Relaxed structures: I-42d CuAlS2(110) on Fd-3m Si(100)

3 cells of CuAlS2(110) on 8 of Si(100), with [1-10] along [011]; the film is strained by +2.9% and −2.0% in the plane and +0.2% along its normal. The learned potential PET-MAD placed the film on the substrate, for up to three pairs of terminations. DFT then relaxed up to 6 Å on each side of the interface, with the rest of the substrate held and the rest of the film rigid, and the same atoms of each slab alone.

The interface (30 Al, 30 Cu, 16 H, 60 S and 136 Si atoms), relaxed in r2SCAN+rVV10:
272
Lattice="-7.6806 0 0 -3.8403 -15.3612 0 0 0 56" pbc="T T F"
H -9.598 -13.702 6.891
H -5.758 -13.702 6.891
H -9.598 -9.861 6.891
H -5.758 -9.861 6.891
H -5.758 -6.021 6.891
H -1.918 -6.021 6.891
H -5.758 -2.181 6.891
H -1.918 -2.181 6.891
H -9.606 -11.671 8.041
H -5.766 -11.671 8.041
H -9.606 -7.83 8.041
H -5.766 -7.83 8.041
H -5.766 -3.99 8.041
H -1.926 -3.99 8.041
H -5.766 -0.15 8.041
H -1.926 -0.15 8.041
Si -9.601 -13.138 8.265
Si -5.761 -13.138 8.265
Si -9.601 -9.298 8.265
Si -5.761 -9.298 8.265
Si -5.761 -5.457 8.265
Si -1.92 -5.457 8.265
Si -5.761 -1.617 8.265
Si -1.92 -1.617 8.265
Si -7.682 -13.466 9.556
Si -3.842 -13.466 9.556
Si -7.682 -9.625 9.556
Si -3.842 -9.625 9.556
Si -7.682 -5.785 9.556
Si -3.842 -5.785 9.556
Si -7.682 -1.945 9.556
Si -3.842 -1.945 9.556
Si -7.68 -11.543 10.912
Si -3.84 -11.543 10.912
Si -7.68 -7.703 10.912
Si -3.84 -7.703 10.912
Si -7.68 -3.863 10.912
Si -3.84 -3.863 10.912
Si -7.68 -0.022 10.912
Si -3.84 -0.022 10.912
Si -9.601 -15.359 12.268
Si -5.761 -15.359 12.268
Si -9.601 -11.519 12.268
Si -5.761 -11.519 12.268
Si -5.761 -7.679 12.268
Si -1.921 -7.679 12.268
Si -5.761 -3.838 12.268
Si -1.921 -3.838 12.268
Si -9.601 -13.441 13.623
Si -5.76 -13.441 13.623
Si -9.601 -9.601 13.623
Si -5.76 -9.601 13.623
Si -5.76 -5.76 13.623
Si -1.92 -5.76 13.623
Si -5.76 -1.92 13.623
Si -1.92 -1.92 13.623
Si -7.681 -13.441 14.981
Si -3.84 -13.441 14.981
Si -7.681 -9.601 14.981
Si -3.84 -9.601 14.981
Si -7.681 -5.76 14.981
Si -3.84 -5.76 14.981
Si -7.681 -1.92 14.981
Si -3.84 -1.92 14.981
Si -7.681 -11.521 16.338
Si -3.84 -11.521 16.338
Si -7.681 -7.681 16.338
Si -3.84 -7.681 16.338
Si -7.681 -3.84 16.338
Si -3.84 -3.84 16.338
Si -3.84 0 16.338
Si 0 0 16.338
Si -9.601 -11.521 17.696
Si -5.76 -11.521 17.696
Si -5.76 -7.681 17.696
Si -1.92 -7.681 17.696
Si -5.76 -3.84 17.696
Si -1.92 -3.84 17.696
Si -5.76 0 17.696
Si -1.92 0 17.696
Si -9.601 -13.441 19.054
Si -5.76 -13.441 19.054
Si -9.601 -9.601 19.054
Si -5.76 -9.601 19.054
Si -5.76 -5.76 19.054
Si -1.92 -5.76 19.054
Si -5.76 -1.92 19.054
Si -1.92 -1.92 19.054
Si -7.681 -13.441 20.412
Si -3.84 -13.441 20.412
Si -7.681 -9.601 20.412
Si -3.84 -9.601 20.412
Si -7.681 -5.76 20.412
Si -3.84 -5.76 20.412
Si -7.681 -1.92 20.412
Si -3.84 -1.92 20.412
Si -7.681 -11.521 21.769
Si -3.84 -11.521 21.769
Si -7.681 -7.681 21.769
Si -3.84 -7.681 21.769
Si -7.681 -3.84 21.769
Si -3.84 -3.84 21.769
Si -3.84 0 21.769
Si 0 0 21.769
Si -9.601 -11.521 23.127
Si -5.76 -11.521 23.127
Si -5.76 -7.681 23.127
Si -1.92 -7.681 23.127
Si -5.76 -3.84 23.127
Si -1.92 -3.84 23.127
Si -5.76 0 23.127
Si -1.92 0 23.127
Si -9.601 -13.441 24.485
Si -5.76 -13.441 24.485
Si -9.601 -9.601 24.485
Si -5.76 -9.601 24.485
Si -5.76 -5.76 24.485
Si -1.92 -5.76 24.485
Si -5.76 -1.92 24.485
Si -1.92 -1.92 24.485
Si -3.822 -13.423 25.804
Si -7.68 -9.686 25.848
Si -3.844 -9.517 25.831
Si -7.689 -5.851 25.828
Si -3.851 -5.696 25.839
Si -7.678 -1.933 25.805
Si -7.668 -13.448 25.927
Si -3.84 -1.895 25.907
Si -11.475 -15.356 27.119
Si -3.721 -11.463 27.098
Si -7.704 -3.902 27.09
Si -7.745 -7.799 27.201
Si -3.989 -7.573 27.204
Si -7.647 -11.521 27.342
Si -3.844 -3.833 27.28
Si -3.739 0 27.342
Si -5.56 -11.547 28.487
Si -2.051 -7.714 28.477
Si -5.856 -3.939 28.524
Si -5.766 -0.035 28.537
Si -1.854 -3.744 28.57
Si -9.63 -11.452 28.689
Si -5.89 -7.719 28.684
Si -1.721 -0.041 28.663
Si -9.113 -5.757 29.642
Si -6.255 -2.028 29.732
Si -10.243 -13.48 29.759
Si -4.964 -13.419 29.802
Si -6.676 -5.771 29.82
Si -5.17 -9.667 29.868
Si -2.657 -9.486 29.947
Si -0.977 -1.954 29.866
S -6.456 -10.397 31.553
S -2.339 -5.869 31.728
Al -9.589 -8.083 31.821
Al -5.167 -12.27 31.948
Al -5.281 -1.675 31.939
S -6.407 -6.088 31.987
S -3.292 -0.579 31.969
Cu -9.948 -13.467 32.06
Cu -1.261 -1.688 32.13
S -7.042 -0.247 32.113
S -3.09 -11.327 32.227
Cu -4.274 -6.812 32.328
Cu -6.683 -9.604 33.697
Al -6.738 -4.565 33.688
S -4.922 -3.236 33.657
S -8.797 -8.606 33.85
Cu -2.97 -4.498 33.771
S -0.986 -3.286 33.797
Al -6.981 -14.872 33.901
S -5.249 -13.442 33.917
S -4.701 -8.423 33.882
S -8.812 -13.567 34.045
Al -2.97 -9.93 33.979
Cu -10.937 -14.655 34.148
S -6.775 -5.859 35.591
S -6.876 -10.878 35.694
Cu -8.738 -7.142 35.681
Al -4.866 -7.103 35.727
S -2.982 -5.823 35.693
Cu -4.905 -2.078 35.655
Al -1.059 -2.04 35.705
S -2.961 -0.814 35.739
Al -8.729 -12.194 35.788
Cu -5.013 -12.218 35.807
S -6.848 -0.796 35.806
S -3.011 -11.085 35.859
Al -10.649 -14.801 37.602
Cu -6.819 -14.809 37.598
S -4.868 -13.556 37.632
S -8.756 -13.542 37.577
Al -6.809 -9.681 37.602
Cu -2.978 -9.688 37.598
S -8.708 -8.436 37.632
S -4.916 -8.422 37.577
Cu -6.819 -4.568 37.598
Al -2.968 -4.56 37.602
S -4.868 -3.315 37.632
S -1.075 -3.302 37.577
S -6.786 -10.995 39.442
S -2.946 -5.875 39.442
S -6.786 -0.755 39.442
Cu -8.735 -12.248 39.479
Al -4.887 -12.24 39.471
S -2.994 -10.983 39.497
Al -8.727 -7.12 39.471
Cu -4.895 -7.127 39.479
S -6.834 -5.863 39.497
Al -4.887 -1.999 39.471
Cu -1.055 -2.007 39.479
S -2.994 -0.742 39.497
Cu -10.659 -14.809 41.338
Al -6.809 -14.801 41.342
S -4.916 -13.542 41.317
Cu -6.819 -9.688 41.338
Al -2.968 -9.681 41.342
S -8.756 -8.422 41.317
Al -6.809 -4.56 41.342
Cu -2.978 -4.568 41.338
S -4.916 -3.302 41.317
S -8.708 -13.556 41.372
S -4.868 -8.436 41.372
S -1.028 -3.315 41.372
Al -8.727 -12.24 43.211
Cu -4.895 -12.248 43.219
S -6.834 -10.983 43.237
S -2.946 -10.995 43.182
Cu -8.735 -7.127 43.219
Al -4.887 -7.12 43.211
S -6.786 -5.875 43.182
S -2.994 -5.863 43.237
Cu -4.895 -2.007 43.219
Al -1.047 -1.999 43.211
S -2.946 -0.755 43.182
S -6.834 -0.742 43.237
Al -10.661 -14.814 45.086
Cu -6.797 -14.806 45.122
S -8.758 -13.565 45.055
S -4.858 -13.539 45.096
Al -6.821 -9.693 45.086
Cu -2.957 -9.685 45.122
S -8.699 -8.419 45.096
S -4.918 -8.444 45.055
Cu -6.797 -4.565 45.122
Al -2.98 -4.573 45.086
S -4.858 -3.298 45.096
S -1.077 -3.324 45.055
S -6.792 -11.041 46.893
S -2.951 -5.92 46.893
S -6.792 -0.8 46.893
Al -4.845 -12.224 46.964
S -2.911 -11.051 46.973
Al -8.685 -7.103 46.964
S -6.751 -5.931 46.973
Al -4.845 -1.983 46.964
S -2.911 -0.81 46.973
Cu -8.624 -12.526 47.128
Cu -4.784 -7.405 47.128
Cu -0.944 -2.285 47.128
Al -6.947 -14.351 48.25
Al -3.106 -9.231 48.25
Al -6.947 -4.111 48.25
Cu -10.587 -14.408 48.287
Cu -6.746 -9.287 48.287
Cu -2.906 -4.167 48.287
S -4.953 -13.501 48.794
S -8.793 -8.381 48.794
S -4.953 -3.26 48.794
S -8.73 -13.545 49.146
S -4.89 -8.424 49.146
S -1.05 -3.304 49.146

The strained slab of I-42d CuAlS2(110) alone (30 Al, 30 Cu and 60 S atoms), relaxed in r2SCAN+rVV10:
120
Lattice="-7.6806 0 0 -3.8403 -15.3612 0 0 0 30.72" pbc="T T F"
S -6.782 -10.97 6.611
S -2.942 -5.849 6.612
S -6.782 -0.729 6.611
S -2.994 -10.943 6.953
S -6.835 -5.822 6.952
S -2.994 -0.702 6.953
Cu -8.626 -11.866 7.446
Cu -4.786 -6.745 7.446
Cu -0.945 -1.625 7.446
Al -4.991 -11.797 7.494
Al -8.832 -6.677 7.493
Al -4.991 -1.556 7.494
Cu -10.531 -15.059 8.628
Cu -6.691 -9.939 8.628
Cu -2.85 -4.819 8.629
Al -6.738 -14.792 8.792
S -4.804 -13.612 8.787
Al -2.898 -9.672 8.792
S -8.645 -8.492 8.787
Al -6.738 -4.552 8.792
S -4.804 -3.372 8.787
S -8.682 -13.601 8.87
S -4.842 -8.481 8.87
S -1.001 -3.36 8.87
Al -8.707 -12.254 10.683
Cu -4.84 -12.253 10.655
S -6.806 -11.003 10.706
S -2.903 -10.978 10.662
Cu -8.681 -7.133 10.655
Al -4.867 -7.134 10.683
S -6.743 -5.858 10.662
S -2.966 -5.883 10.706
Cu -4.84 -2.013 10.655
Al -1.027 -2.014 10.683
S -6.806 -0.762 10.706
S -2.903 -0.738 10.662
S -8.719 -13.545 12.53
S -4.879 -8.425 12.53
S -1.039 -3.304 12.53
Al -10.612 -14.804 12.555
Cu -6.782 -14.811 12.55
S -4.831 -13.559 12.585
Al -6.772 -9.683 12.555
Cu -2.942 -9.691 12.55
S -8.672 -8.438 12.585
Cu -6.782 -4.57 12.55
Al -2.932 -4.563 12.555
S -4.831 -3.318 12.585
Cu -8.698 -12.25 14.431
Al -4.85 -12.243 14.423
S -6.75 -10.998 14.395
S -2.957 -10.986 14.449
Al -8.691 -7.122 14.423
Cu -4.858 -7.13 14.431
S -6.797 -5.865 14.449
S -2.909 -5.878 14.395
Al -4.85 -2.002 14.423
Cu -1.018 -2.009 14.431
S -6.75 -0.757 14.395
S -2.957 -0.745 14.449
Cu -10.622 -14.811 16.29
Al -6.772 -14.804 16.295
S -8.672 -13.559 16.325
S -4.879 -13.545 16.27
Cu -6.782 -9.691 16.29
Al -2.932 -9.683 16.295
S -8.719 -8.425 16.27
S -4.831 -8.438 16.325
Al -6.772 -4.563 16.295
Cu -2.942 -4.57 16.29
S -4.879 -3.304 16.27
S -0.991 -3.318 16.325
S -2.909 -10.998 18.135
S -6.75 -5.878 18.135
S -2.909 -0.757 18.135
Cu -4.858 -12.25 18.171
Al -8.691 -12.243 18.163
S -6.797 -10.986 18.189
Cu -8.698 -7.13 18.171
Al -4.85 -7.122 18.163
S -2.957 -5.865 18.189
Cu -4.858 -2.009 18.171
Al -1.01 -2.002 18.163
S -6.797 -0.745 18.189
Al -10.624 -14.816 20.039
S -8.721 -13.567 20.008
S -4.822 -13.542 20.049
Al -6.784 -9.696 20.039
S -8.662 -8.421 20.049
S -4.881 -8.447 20.008
Al -2.943 -4.576 20.039
S -4.822 -3.301 20.049
S -1.041 -3.326 20.008
Cu -6.76 -14.808 20.075
Cu -2.92 -9.688 20.075
Cu -6.76 -4.567 20.075
S -6.755 -11.043 21.845
S -2.915 -5.923 21.845
S -6.755 -0.803 21.845
Al -4.808 -12.226 21.916
S -2.874 -11.054 21.925
Al -8.648 -7.106 21.916
S -6.714 -5.934 21.925
Al -4.808 -1.985 21.916
S -2.874 -0.813 21.925
Cu -8.588 -12.528 22.081
Cu -4.747 -7.408 22.081
Cu -0.907 -2.288 22.081
Cu -10.55 -14.41 23.239
Al -6.91 -14.354 23.202
Cu -6.71 -9.29 23.239
Al -3.07 -9.233 23.202
Cu -2.869 -4.17 23.239
Al -6.91 -4.113 23.202
S -4.916 -13.504 23.747
S -8.756 -8.383 23.747
S -4.916 -3.263 23.747
S -8.694 -13.547 24.099
S -4.853 -8.427 24.099
S -1.013 -3.306 24.099
